Relaxed surfaces of Ba3ZnRuIrO9 (P-3m1)

Miller indices refer to the conventional cell with roughly a = 5.9 Å, c = 14.3 Å. A slab's termination, or an adsorbate's site, needn't be the most stable one. Unless it was free, the lattice is the bulk crystal's, which may come from another functional.

A (01-12) slab (36 Ba, 12 Ir, 108 O, 12 Ru and 12 Zn atoms), relaxed in r2SCAN+rVV10 with the first 76 atoms held:
180
Lattice="11.5115 0 0 -0.058 17.2986 0 0 0 29.4061" pbc="T T F"
O 2.863 2.81 12.539
O 8.619 2.81 12.539
O 2.838 8.632 12.624
O 8.594 8.632 12.624
Ba 5.718 8.733 12.613
Ba 11.473 8.733 12.613
Ba 5.727 2.881 12.666
Ba 11.483 2.881 12.666
Ba 2.852 5.709 12.713
Ba 8.607 5.709 12.713
O 5.731 5.809 12.701
O 11.487 5.809 12.701
Ba 2.842 11.561 12.66
Ba 8.598 11.561 12.66
O 5.706 11.632 12.787
O 11.462 11.632 12.787
O 1.466 0.48 13.328
O 4.282 0.458 13.345
O 7.222 0.48 13.328
O 10.038 0.458 13.345
Ir -0.045 13.59 13.258
Ir 5.711 13.59 13.258
O 5.7 15.358 13.992
O 11.455 15.358 13.992
Ba 2.829 15.327 14.064
Ba 8.585 15.327 14.064
Ru 5.73 5.916 14.594
Ru 11.486 5.916 14.594
O 4.403 12.929 14.639
O 10.158 12.929 14.639
Zn 0 0 14.703
Zn 5.756 0 14.703
O 4.42 4.376 14.75
O 10.175 4.376 14.75
O 1.38 7.19 14.691
O 4.336 7.197 14.684
O 7.135 7.19 14.691
O 10.092 7.197 14.684
Zn 2.849 8.649 14.703
Zn 8.605 8.649 14.703
O 1.362 10.101 14.723
O 4.318 10.109 14.715
O 7.117 10.101 14.723
O 10.074 10.109 14.715
O 1.278 12.923 14.656
O 7.034 12.923 14.656
O 1.295 4.37 14.767
O 7.051 4.37 14.767
Ru -0.032 11.382 14.813
Ru 5.723 11.382 14.813
Ba 2.869 1.971 15.342
Ba 8.625 1.971 15.342
O -0.002 1.941 15.414
O 5.754 1.941 15.414
Ir -0.013 3.708 16.148
Ir 5.743 3.708 16.148
O 1.416 16.841 16.061
O 4.231 16.819 16.078
O 7.171 16.841 16.061
O 9.987 16.819 16.078
O -0.008 5.667 16.619
O 5.747 5.667 16.619
Ba 2.856 5.737 16.747
Ba 8.611 5.737 16.747
O -0.033 11.489 16.705
O 5.722 11.489 16.705
Ba 2.846 11.59 16.693
Ba 8.602 11.59 16.693
Ba -0.029 14.418 16.74
Ba 5.726 14.418 16.74
Ba -0.02 8.565 16.794
Ba 5.736 8.565 16.794
O 2.86 8.666 16.782
O 8.615 8.666 16.782
O 2.835 14.488 16.867
O 8.59 14.488 16.867
O 1.393 11.154 8.057
O 4.268 11.159 8.055
O 7.149 11.154 8.057
O 10.024 11.159 8.055
O 2.834 8.884 8.737
Ba 5.711 8.854 8.671
O 8.589 8.884 8.737
Ba 11.467 8.854 8.671
Ir 2.832 10.827 9.131
Ir 8.588 10.827 9.131
O 2.828 12.608 9.974
O 8.584 12.608 9.974
Ba 5.709 12.348 10.066
Ba 11.465 12.348 10.066
O 1.454 4.364 10.603
O 4.247 4.356 10.622
O 7.21 4.364 10.603
O 10.003 4.356 10.622
O 1.365 7.293 10.6
O 4.306 7.296 10.604
O 7.121 7.293 10.6
O 10.062 7.296 10.604
O 1.524 10.09 10.567
O 4.144 10.092 10.563
O 7.28 10.09 10.567
O 9.9 10.092 10.563
O 1.551 1.569 10.68
O 4.155 1.558 10.718
O 7.307 1.569 10.68
O 9.911 1.558 10.718
Ru 2.839 3.12 10.663
Ru 8.594 3.12 10.663
Zn 5.717 5.748 10.724
Zn 11.473 5.748 10.724
Ru 2.834 8.486 10.704
Ru 8.59 8.486 10.704
Zn 2.826 14.391 10.869
Zn 8.582 14.391 10.869
O 2.78 16.31 11.252
O 8.536 16.31 11.252
Ba 5.673 16.583 11.366
Ba 11.429 16.583 11.366
O 4.417 14.021 11.841
O 10.172 14.021 11.841
O 1.257 13.994 11.864
O 7.012 13.994 11.864
Ir 2.859 0.835 11.987
Ir 8.614 0.835 11.987
Ir 2.828 16.419 17.41
Ir 8.584 16.419 17.41
O 4.433 3.335 17.543
O 10.188 3.335 17.543
O 1.283 3.309 17.577
O 7.039 3.309 17.577
Ba 0.007 0.761 17.987
Ba 5.763 0.761 17.987
O 2.893 1.001 18.086
O 8.649 1.001 18.086
Zn 2.869 2.904 18.545
Zn 8.625 2.904 18.545
Ru 2.861 8.721 18.665
Ru 8.617 8.721 18.665
O 1.46 12.977 18.741
O 4.218 12.977 18.744
O 7.216 12.977 18.741
O 9.973 12.977 18.744
O 1.544 7.184 18.846
O 4.182 7.189 18.841
O 7.3 7.184 18.846
O 9.938 7.189 18.841
O 1.465 9.996 18.759
O 4.25 10 18.76
O 7.22 9.996 18.759
O 10.006 10 18.76
O 1.461 15.793 18.79
O 4.205 15.788 18.79
O 7.216 15.793 18.79
O 9.961 15.788 18.79
Zn -0.027 11.486 18.868
Zn 5.729 11.486 18.868
Ru 2.84 14.328 18.896
Ru 8.596 14.328 18.896
Ba -0.01 4.982 19.362
Ba 5.745 4.982 19.362
O 2.875 4.698 19.486
O 8.631 4.698 19.486
Ir 2.866 6.49 20.314
Ir 8.622 6.49 20.314
Ba 2.85 11.468 20.645
Ba 8.606 11.468 20.645
Ba -0.035 14.185 20.608
Ba 5.72 14.185 20.608
O 2.861 8.486 20.688
O 8.617 8.486 20.689
Ba -0.019 8.608 20.747
Ba 5.736 8.608 20.747
O 2.841 14.137 20.767
O 8.597 14.137 20.767
O -0.029 11.517 20.857
O 5.727 11.517 20.857
O 1.431 6.184 21.389
O 4.305 6.195 21.388
O 7.187 6.184 21.389
O 10.061 6.195 21.388

A (10-12) slab (36 Ba, 12 Ir, 108 O, 12 Ru and 12 Zn atoms), relaxed in r2SCAN+rVV10:
180
Lattice="11.5115 0 0 -0.0831 17.3454 0 0 0 29.3315" pbc="T T F"
O 1.384 6.058 8.11
O 4.277 6.055 8.104
O 7.14 6.058 8.11
O 10.033 6.055 8.104
Ba 5.71 8.316 8.632
Ba 11.465 8.316 8.632
O 2.826 8.425 8.623
O 8.582 8.425 8.623
O 2.773 14.266 8.638
O 8.529 14.266 8.638
Ba 2.803 11.661 8.822
Ba 8.558 11.661 8.822
Ru 2.834 6.417 9.103
Ru 8.589 6.417 9.103
O 2.835 4.701 10.085
O 8.591 4.701 10.085
Ba 5.715 4.962 10.134
Ba 11.471 4.962 10.134
O 1.361 10.125 10.293
O 4.301 10.14 10.269
O 7.117 10.125 10.293
O 10.057 10.14 10.269
Ir 2.772 14.399 10.436
Ir 8.528 14.399 10.436
O 1.507 7.277 10.579
O 4.167 7.277 10.567
O 7.262 7.277 10.579
O 9.923 7.277 10.567
Ir 2.832 8.789 10.566
Ir 8.588 8.789 10.566
O 1.427 12.922 10.641
O 7.183 12.922 10.641
O 4.124 12.935 10.65
O 9.88 12.935 10.65
O 1.478 15.922 10.652
O 4.067 15.915 10.652
O 7.233 15.921 10.652
O 9.822 15.915 10.652
Zn 5.669 11.587 10.752
Zn 11.425 11.587 10.752
Zn 2.844 2.97 10.933
Zn 8.6 2.97 10.933
O 2.874 1.064 11.086
O 8.63 1.063 11.086
Ba 5.732 0.812 11.252
Ba 11.488 0.812 11.251
Ru 2.774 16.662 11.937
Ru 8.53 16.662 11.937
O 1.269 3.229 12.033
O 7.025 3.229 12.033
O 4.382 3.291 12.064
O 10.138 3.291 12.064
Ba 5.651 14.485 12.426
Ba 11.406 14.485 12.426
O 2.852 8.889 12.468
O 8.608 8.89 12.468
O 2.766 14.703 12.478
O 8.522 14.703 12.478
Ba 5.709 8.667 12.564
Ba 11.465 8.668 12.564
O 5.721 5.679 12.708
O 11.477 5.679 12.708
Ba 2.86 5.878 12.676
Ba 8.615 5.878 12.676
O -0.049 11.388 12.693
O 5.707 11.388 12.693
Ba 2.784 11.689 12.713
Ba 8.54 11.689 12.713
O 1.377 17.103 13.199
O 4.175 17.083 13.202
O 7.133 17.103 13.199
O 9.931 17.083 13.202
Ru 5.732 3.725 13.344
Ru 11.487 3.725 13.344
Ba 2.851 2.003 14.196
O 5.714 2.048 14.195
Ba 8.607 2.003 14.196
O 11.47 2.048 14.195
O 1.374 7.282 14.577
O 4.283 7.336 14.609
O 7.13 7.282 14.577
O 10.039 7.336 14.609
Ir 5.656 11.469 14.632
Ir 11.412 11.469 14.632
Zn 5.733 0.055 14.666
Zn 11.489 0.055 14.666
O 1.313 4.44 14.652
O 7.068 4.44 14.652
O 4.401 4.479 14.664
O 10.157 4.479 14.664
Ir -0.029 5.987 14.699
Ir 5.727 5.987 14.699
Zn 2.814 8.728 14.666
Zn 8.569 8.728 14.666
O 1.344 10.12 14.722
O 7.1 10.12 14.722
O 1.226 12.978 14.668
O 4.315 13.016 14.68
O 6.982 12.978 14.668
O 10.07 13.016 14.68
O 4.253 10.174 14.755
O 10.009 10.174 14.755
O 5.669 15.409 15.136
O 11.425 15.409 15.136
Ba 2.776 15.453 15.136
Ba 8.532 15.453 15.136
Ru 5.651 13.731 15.987
Ru 11.407 13.731 15.987
O 1.452 0.374 16.129
O 4.25 0.354 16.133
O 7.208 0.373 16.129
O 10.006 0.354 16.133
Ba 2.843 5.767 16.618
Ba 8.599 5.767 16.618
O 5.676 6.068 16.638
O 11.432 6.068 16.638
O 5.662 11.777 16.623
O 11.418 11.777 16.623
Ba 2.768 11.578 16.656
Ba 8.523 11.578 16.656
Ba 5.674 8.789 16.767
Ba 11.43 8.789 16.767
O 2.861 2.753 16.854
O 8.617 2.753 16.854
Ba 5.732 2.971 16.905
Ba 11.488 2.971 16.905
O 2.775 8.567 16.864
O 8.531 8.567 16.864
O 1.245 14.165 17.267
O 4.358 14.227 17.298
O 7.001 14.165 17.267
O 10.114 14.227 17.299
Ru 2.853 0.795 17.394
Ru 8.609 0.795 17.394
Ba 5.651 16.644 18.08
Ba 11.407 16.644 18.08
O 2.753 16.393 18.246
O 8.509 16.393 18.246
Zn 2.783 14.486 18.399
Zn 8.539 14.486 18.399
Zn 5.714 5.869 18.579
Zn 11.47 5.869 18.579
O 1.561 1.542 18.679
O 4.15 1.535 18.679
O 7.316 1.542 18.679
O 9.905 1.535 18.679
O 1.503 4.521 18.681
O 4.2 4.534 18.69
O 7.259 4.521 18.681
O 9.956 4.534 18.69
Ir 2.795 8.667 18.765
Ir 8.551 8.667 18.765
O 1.46 10.179 18.764
O 4.121 10.179 18.753
O 7.216 10.179 18.764
O 9.876 10.179 18.753
Ir 2.855 3.057 18.895
Ir 8.611 3.057 18.895
O 4.266 7.331 19.038
O 10.022 7.331 19.038
O 1.326 7.316 19.063
O 7.082 7.316 19.063
Ba 5.668 12.494 19.198
Ba 11.424 12.494 19.198
O 2.792 12.755 19.246
O 8.548 12.755 19.246
Ru 2.794 11.039 20.228
Ru 8.549 11.039 20.228
Ba 2.825 5.795 20.509
Ba 8.58 5.795 20.509
O 2.854 3.19 20.694
O 8.61 3.19 20.694
O 2.801 9.031 20.709
O 8.557 9.032 20.708
Ba 5.673 9.14 20.699
Ba 11.429 9.14 20.699
O 1.35 11.401 21.227
O 4.243 11.398 21.222
O 7.106 11.401 21.227
O 9.999 11.398 21.221

A (11-23) slab (36 Ba, 12 Ir, 108 O, 12 Ru and 12 Zn atoms, net moment 6.9 μB), relaxed in r2SCAN+rVV10 with the first 93 atoms held:
180
Lattice="9.9729 0 0 4.905 16.5887 0 0 0 31.8215" pbc="T T F"
Ru 3.277 4.922 12.146
Zn 4.905 10.611 12.243
Ru 6.533 16.299 12.339
O 7.305 14.453 12.744
Ba 8.278 0.486 12.811
O 4.081 3.344 12.82
O 4.79 6.077 12.849
O 9.046 8.871 12.828
O 13.177 11.596 12.842
O 3.25 0.554 12.853
O 9.068 3.302 12.89
Ba 9.924 6.102 12.864
O 4.06 8.837 12.884
Ba 8.217 11.677 12.892
O 12.291 14.316 12.97
Ir 11.534 12.497 13.391
Zn 4.946 1.569 13.471
Ir 3.262 7.229 13.55
O 2.505 5.411 13.971
Ba 6.58 8.049 14.049
O 6.642 2.584 14.088
Ba 1.613 2.652 14.13
O 11.593 8.131 14.099
O 5.75 10.856 14.113
O 10.737 10.89 14.057
Ba 4.872 13.624 14.077
O 10.006 13.65 14.092
O 5.729 16.425 14.051
O 10.715 16.383 14.121
O 7.491 5.273 14.197
Ru 8.264 3.428 14.602
Zn 9.891 9.116 14.698
Ru 11.519 14.804 14.795
O 12.291 12.959 15.2
O 4.081 1.807 15.346
O 9.068 1.849 15.276
Ba 4.938 4.608 15.32
O 9.776 4.582 15.304
O 9.046 7.342 15.339
O 4.06 7.376 15.284
O 8.19 10.102 15.298
Ba 3.23 10.183 15.348
Ba 8.197 15.58 15.267
O 13.141 15.648 15.308
O 7.305 12.821 15.426
Ir 6.548 11.003 15.847
Zn 9.932 0.074 15.926
Ir 8.249 5.735 16.006
O 7.491 3.916 16.427
O 1.655 1.089 16.544
Ba 11.566 6.555 16.505
O 5.75 9.395 16.513
Ba 9.858 12.13 16.532
O 5.02 12.155 16.548
O 10.715 14.93 16.507
Ba 6.6 1.157 16.585
O 6.606 6.636 16.554
O 10.737 9.362 16.568
O 5.729 14.888 16.576
O 2.505 3.779 16.653
Ru 3.277 1.933 17.058
Zn 4.905 7.621 17.154
Ru 6.533 13.31 17.251
O 4.081 0.355 17.732
O 9.046 5.881 17.74
O 7.305 11.464 17.655
Ba 13.183 14.086 17.723
O 9.068 0.313 17.802
O 4.79 3.088 17.76
Ba 9.924 3.113 17.776
O 4.06 5.848 17.795
O 3.204 8.607 17.754
Ba 8.217 8.688 17.803
O 8.155 14.153 17.764
O 12.291 11.327 17.881
Ir 11.534 9.508 18.302
Zn 9.851 15.169 18.382
Ir 3.262 4.24 18.461
O 2.505 2.422 18.883
O 1.62 5.141 19.01
Ba 6.58 5.06 18.961
O 5.75 7.867 19.024
O 10.737 7.901 18.969
Ba 4.872 10.635 18.988
O 10.006 10.661 19.004
O 5.729 13.436 18.962
O 10.715 13.394 19.032
O 11.547 16.184 19
Ba 6.518 16.252 19.041
O 7.491 2.284 19.109
Ru 8.264 0.439 19.513
Zn 9.891 6.127 19.61
Ru 11.519 11.815 19.706
O 12.317 14.834 6.912
O 9.085 5.962 8.008
Ba 8.361 3.377 8.133
O 7.509 0.567 8.156
Ir 11.656 15.181 8.442
O 5.738 2.588 8.999
O 10.678 2.789 9.113
O 6.531 5.689 9.069
O 11.001 13.522 9.121
Zn 5.288 4.36 9.158
O 7.492 8.309 9.247
O 10.199 16.302 9.169
Ba 9.917 0.028 9.298
O 5.645 13.833 9.285
Ba 11.34 5.439 9.368
Ba 6.479 11.039 9.395
Ru 8.241 6.474 9.556
Ru 6.594 1.049 9.818
Zn 9.781 12.259 9.966
O 3.824 4.745 10.222
O 9.789 7.489 10.301
O 4.21 10.288 10.349
O 9.184 10.356 10.332
O 12.264 15.814 10.285
Ba 3.207 1.956 10.399
O 8.142 1.996 10.444
O 8.901 4.83 10.401
O 8.083 12.97 10.433
O 7.281 15.907 10.504
Ba 5.036 7.728 10.554
Ba 13.274 13.021 10.565
Ir 6.52 14.046 10.906
Zn 9.932 3.009 10.961
Ir 8.341 8.755 11.011
O 5.703 1.271 11.519
O 7.5 7.011 11.472
O 10.87 12.228 11.568
Ba 9.827 15.133 11.63
O 4.995 15.174 11.63
O 0.796 1.288 11.695
O 1.628 4.079 11.661
O 2.518 6.775 11.683
Ba 11.634 9.552 11.659
O 6.739 9.668 11.651
O 5.785 12.406 11.66
Ba 6.708 4.16 11.857
O 12.264 9.922 20.08
Ba 4.938 1.587 20.242
O 9.804 1.574 20.203
O 9.033 4.326 20.175
O 8.08 7.082 20.153
Ba 3.203 7.18 20.241
O 13.104 12.762 20.213
O 8.931 15.517 20.24
O 3.94 4.494 20.264
Ba 8.19 12.715 20.278
O 13.924 15.437 20.255
O 7.412 9.862 20.418
Ir 6.524 8.02 20.842
Zn 4.934 13.561 20.771
Ir 8.289 2.699 20.937
O 5.785 11.797 21.245
O 7.525 0.869 21.339
Ba 1.554 3.727 21.314
O 10.645 11.936 21.317
O 6.731 3.73 21.413
O 5.669 6.333 21.385
Ba 9.925 9.05 21.352
Ba 11.3 14.687 21.396
O 6.384 14.838 21.432
O 10.614 6.474 21.485
O 2.471 1.052 21.586
O 4.965 9.144 21.585
Zn 5.056 4.516 21.875
Ru 8.07 15.634 22.039
Ru 6.461 10.197 22.055
Ba 8.321 5.726 22.445
O 9.195 2.917 22.544
O 7.418 8.322 22.541
O 8.924 14.123 22.512
Ba 10.04 0.239 22.577
O 4.563 0.356 22.603
O 3.891 3.224 22.703
Ir 3.214 1.576 23.389
O 7.079 10.806 23.487
O 7.323 16.274 23.683
O 2.607 1.927 24.942

A (11-25) slab (36 Ba, 12 Ir, 108 O, 12 Ru and 12 Zn atoms, net moment 6.1 μB), relaxed in r2SCAN+rVV10 with the first 89 atoms held:
180
Lattice="9.9729 0 0 4.905 20.1844 0 0 0 30.2535" pbc="T T F"
O 9.046 6.071 12.244
Ba 8.197 16.08 12.206
O 4.06 6.025 12.29
O 13.141 16.136 12.262
O 2.505 2.437 12.511
Ir 3.262 4.304 12.545
Ru 8.264 0.361 12.64
O 5.02 12.446 12.615
Ba 9.858 12.425 12.593
O 7.491 2.249 12.696
O 3.204 8.711 12.921
O 13.973 18.85 12.91
Ba 8.217 8.778 12.989
O 8.986 18.792 12.967
Zn 4.864 16.97 13.109
Ba 6.58 4.978 13.228
O 10.715 15.148 13.25
O 1.62 5.044 13.296
O 5.729 15.09 13.307
O 7.305 11.507 13.521
Ba 4.938 1.33 13.624
O 9.776 1.309 13.602
Ru 6.533 13.395 13.577
Ir 11.534 9.452 13.672
O 12.291 11.318 13.706
O 10.737 7.731 13.927
O 5.75 7.685 13.973
O 6.56 17.804 13.955
Ba 11.505 17.86 14.011
Zn 9.891 5.854 14.118
Ba 13.183 14.033 14.224
O 4.06 4.024 14.262
O 9.046 3.978 14.308
O 8.155 14.089 14.281
O 7.491 0.39 14.529
Ir 8.249 2.256 14.563
Ba 4.872 10.378 14.612
O 10.006 10.399 14.633
O 2.505 0.202 14.715
Ru 8.182 18.498 14.658
O 8.19 6.664 14.939
O 8.986 16.803 14.928
Ba 3.23 6.731 15.007
O 13.973 16.745 14.985
Zn 9.851 14.923 15.127
Ba 1.593 2.931 15.247
O 6.606 2.997 15.314
O 10.715 13.043 15.325
O 5.729 13.101 15.268
O 2.319 9.46 15.539
Ru 11.519 11.348 15.595
O 9.695 19.447 15.621
Ba 4.857 19.468 15.642
Ir 6.548 7.405 15.691
O 7.305 9.271 15.725
O 5.75 5.684 15.946
O 10.737 5.637 15.991
Ba 6.518 15.813 16.03
O 11.547 15.757 15.973
Zn 4.905 3.807 16.136
Ba 8.197 11.986 16.242
O 4.06 1.931 16.326
O 9.046 1.977 16.281
O 3.168 12.042 16.299
O 7.41 18.528 16.547
Ir 3.262 0.209 16.581
Ba 9.858 8.331 16.63
O 5.02 8.352 16.651
Ru 13.169 16.451 16.676
O 12.396 18.339 16.733
O 4 14.756 16.946
O 3.204 4.617 16.957
Ba 8.217 4.684 17.025
O 8.986 14.698 17.004
Zn 4.864 12.876 17.145
Ba 6.58 0.883 17.265
O 1.62 0.95 17.333
O 5.729 10.996 17.344
O 10.715 11.054 17.286
O 7.305 7.413 17.557
Ru 6.533 9.301 17.614
O 4.709 17.4 17.639
Ir 1.561 5.358 17.709
O 2.319 7.224 17.743
Ba 9.843 17.421 17.66
O 5.75 3.59 18.009
O 10.737 3.636 17.964
O 6.56 13.71 17.991
Ba 11.505 13.766 18.048
O 8.078 4.851 6.853
O 12.24 13.402 8.007
Ru 8.341 4.61 8.496
O 8.794 2.929 8.837
O 7.373 6.515 8.777
O 4.347 2.755 9.076
Ba 6.524 9.027 9.445
O 9.75 5.45 9.527
Ir 11.595 13.373 9.579
Ba 4.914 5.526 9.708
O 12.358 15.374 9.748
O 10.964 11.593 9.886
O 1.801 1.603 10.007
O 5.659 11.772 10.011
O 4.139 8.065 10.134
Ba 6.657 1.944 10.163
O 9.13 8.19 10.319
Zn 9.782 10.065 10.3
O 7.452 4.561 10.437
Ba 13.4 18.023 10.39
Ru 3.34 2.334 10.504
Ir 8.27 6.402 10.495
O 10.171 14.315 10.59
O 2.58 4.264 10.683
Ba 4.877 14.525 10.723
O 4.22 0.598 10.901
O 8.111 10.689 10.94
O 9.052 0.563 10.962
Ba 3.312 10.692 11.033
Ba 11.589 7.044 11.209
O 5.659 17.127 11.203
O 10.655 17.2 11.25
Zn 9.934 19.047 11.286
Ba 10.02 3.333 11.407
O 6.681 7.162 11.354
O 12.261 13.543 11.481
Ru 11.511 15.454 11.499
Ir 6.53 11.574 11.63
O 4.792 3.361 11.658
O 7.295 13.465 11.708
O 10.905 9.665 11.844
O 11.605 19.83 11.831
Zn 4.854 7.927 11.987
O 5.775 9.801 11.956
Ba 6.489 19.906 12.002
Zn 9.937 1.737 18.236
Ba 3.209 9.932 18.193
O 13.921 20.055 18.301
O 8.798 20.17 18.414
Ba 4.82 6.091 18.484
O 8.061 10.028 18.468
O 12.405 16.382 18.547
O 9.993 6.305 18.65
Ir 13.169 18.278 18.622
Ru 8.191 14.396 18.754
O 7.441 16.303 18.775
O 8.088 2.531 18.932
Ba 3.211 2.576 19.01
Zn 9.759 10.804 18.957
O 9.05 12.646 19.003
O 4.068 12.727 19.048
Ba 6.414 19.146 19.199
O 10.557 9.047 19.298
O 11.601 19.187 19.326
O 5.674 9.135 19.404
Ba 4.846 15.339 19.525
O 2.27 5.437 19.592
Ru 11.429 7.308 19.697
O 9.53 15.531 19.667
Ir 6.538 3.262 19.813
O 5.619 1.513 19.918
O 7.486 5.139 19.886
Ba 6.298 11.864 19.864
Zn 9.921 19.781 19.951
O 0.672 1.604 20.106
Ba 8.211 7.782 20.12
O 14.038 18.079 20.244
O 2.969 8.294 20.35
O 8.733 18.251 20.377
O 7.341 14.47 20.506
Ba 9.971 4.109 20.564
Ir 8.104 16.471 20.68
Ba 8.278 0.632 20.814
O 5.001 4.236 20.826
Zn 4.69 8.031 20.806
O 6.008 6.874 21.233
O 10.482 6.945 21.204
O 7.392 3.092 21.575
Ru 6.548 5.007 21.554
O 7.461 16.439 22.252
O 7.141 5.192 23.115

A (12-31) slab (36 Ba, 12 Ir, 108 O, 12 Ru and 12 Zn atoms, net moment 0.9 μB), relaxed in r2SCAN+rVV10 with the first 74 atoms held:
180
Lattice="15.2686 0 0 -5.3688 14.2429 0 0 0 28.4988" pbc="T T F"
O 8.161 3.733 11.908
Ru 8.566 5.576 12.086
Ba 4.324 0.483 12.205
O 13.662 2.845 12.233
O 0.009 5.24 12.249
O 9.34 7.462 12.181
Ba 10.881 9.948 12.226
O -2.663 12.314 12.207
O 1.715 7.529 12.312
O 11.974 0.535 12.353
Ba 5.374 4.363 12.536
O 2.75 11.536 12.495
Zn -4.308 13.472 12.68
Ba 6.647 8.339 12.823
O 9.271 1.165 12.865
O 10.306 5.173 13.047
O 0.047 12.166 13.006
Ba 1.14 2.753 13.134
O 12.012 7.461 13.11
O -1.641 9.856 13.126
O 14.684 0.387 13.152
O 2.681 5.239 13.178
Ba 7.697 12.219 13.154
Ru 3.455 7.125 13.273
O 6.529 1.907 13.504
O 3.86 8.968 13.451
Ir 13.21 1.525 13.599
Ir 0.954 6.172 13.629
Zn 4.398 10.97 13.614
O 7.635 5.79 13.723
O 4.935 12.971 13.776
Ru 10.709 0.571 13.954
O 11.483 2.457 14.05
O 2.152 0.235 14.117
Ba 13.024 4.944 14.094
O -0.52 7.309 14.075
Ba 1.099 9.721 14.073
O 10.436 12.083 14.102
O 3.858 2.524 14.18
O 8.749 9.774 14.222
O 4.893 6.532 14.363
Ba 2.149 13.601 14.404
Zn -2.165 8.468 14.548
Ba 8.79 3.334 14.692
O 6.045 10.403 14.733
O 12.449 0.168 14.915
O 2.19 7.161 14.874
O 4.825 0.235 15.046
O 14.155 2.457 14.978
O 0.502 4.852 14.994
Ba 9.84 7.214 15.023
O 11.459 9.626 15.02
Ba -2.085 11.991 15.002
Ru 5.599 2.121 15.142
O 6.003 3.964 15.32
O 3.304 11.145 15.373
Ir 3.097 1.168 15.497
Zn 6.541 5.965 15.482
Ir 9.985 10.763 15.467
O 9.778 0.785 15.591
O 7.078 7.967 15.645
Ru 7.483 9.81 15.822
O 1.623 2.305 15.944
Ba 3.242 4.716 15.941
O 8.257 11.696 15.918
O 12.579 7.079 15.97
O -1.073 9.474 15.986
O 0.633 11.762 16.049
Ba 9.798 14.182 15.962
O 10.892 4.769 16.09
O 7.036 1.527 16.231
Ba 4.292 8.597 16.272
Zn -0.022 3.463 16.416
Ba 5.564 12.572 16.56
O 5.709 2.673 8.069
O 1.077 1.021 8.622
O 2.808 3.39 8.622
O 7.715 10.478 8.688
O 9.368 12.873 8.699
Ba 6.464 0.232 9.043
Ba 7.704 3.852 9.277
O 4.886 11.017 9.268
O 3.772 1.121 9.446
Ru 4.538 2.979 9.451
O 10.381 10.469 9.514
Ba -3.238 12.759 9.534
Ba 8.875 8.167 9.551
O 4.966 4.9 9.68
Ir 2.008 2.021 9.809
Ir 8.885 11.525 9.84
O 2.289 12.097 9.83
O 8.705 1.574 9.966
O 6.059 8.551 9.967
Zn 5.531 6.707 10.087
Ru 6.369 10.497 10.147
O 0.436 3.212 10.3
O 7.104 12.363 10.345
Ba 14.285 0.661 10.406
Ba 2.257 5.307 10.441
O 11.477 7.742 10.404
O -0.454 12.597 10.431
O 9.793 5.427 10.461
O -2.118 10.278 10.464
O 5.926 2.384 10.699
Ba 3.253 9.545 10.742
O 7.185 6.136 10.926
Ba 4.457 13.297 10.913
Zn -1.063 4.209 11.013
O 3.2 3.041 11.12
O 1.559 0.674 11.245
O 8.197 10.115 11.169
O 12.638 5.32 11.278
O 0.603 10.204 11.302
O 9.78 12.483 11.299
Ba 10.798 2.988 11.425
Ba -1.164 7.856 11.431
Ru 1.279 12.116 11.373
O 4.299 6.941 11.579
O 1.638 13.983 11.636
Zn 7.664 1.68 11.686
Ir 11.058 6.486 11.665
Ir -1.143 11.181 11.725
O 5.479 10.654 11.866
O 8.169 5.377 16.602
Ba 0.16 6.896 16.696
O 4.339 2.145 16.781
O 9.247 9.423 16.822
O -1.689 4.611 16.933
O 2.677 -0.001 16.999
Ba 11.957 2.229 16.963
O 1.535 9.51 16.997
Ru 2.355 11.406 17.029
O -4.342 11.595 16.978
O 2.698 13.284 17.124
O 5.424 6.248 17.217
Zn 8.817 0.93 17.295
Ir 12.075 5.732 17.338
Ir -0.207 10.483 17.41
O 9.137 2.895 17.477
O 6.659 10.03 17.52
Ba -3.289 9.099 17.646
Ba 0.058 13.848 17.619
Ru 9.615 4.727 17.767
O 10.376 6.662 17.778
O -1.662 11.764 17.789
O -0.532 1.995 17.878
O 1.005 4.534 17.853
O 7.674 13.877 17.948
O 2.675 6.876 17.96
Ba 6.435 3.828 18.097
O 3.763 10.758 18.078
Zn -3.291 12.765 18.064
Ba 7.666 7.396 18.351
O 10.309 0.256 18.506
O 11.384 4.358 18.598
O 1.06 11.461 18.564
Ba 2.035 2.148 18.677
O 3.771 4.59 18.744
Ba 8.744 11.558 18.666
O -2.261 6.626 18.8
O -4.81 13.719 18.783
O -0.929 9.423 18.936
Ru 4.518 6.465 18.972
Zn 5.386 10.283 18.992
O 4.904 8.411 19.093
O 8.589 4.972 19.223
Ir 14.316 0.673 19.331
Ir 2.054 5.489 19.313
Zn -0.88 7.673 19.448
Ru 6.458 13.901 19.424
O 6.078 12.014 19.464
O 12.544 1.51 19.599
Ba -1.14 4.139 19.615
Ba 2.217 8.947 19.578
O 6.025 5.944 19.809
O 0.572 6.681 19.902
O 1.522 4.163 20.438
O 3.257 6.562 20.449
O 8.128 13.488 20.416
O -0.038 1.643 20.527
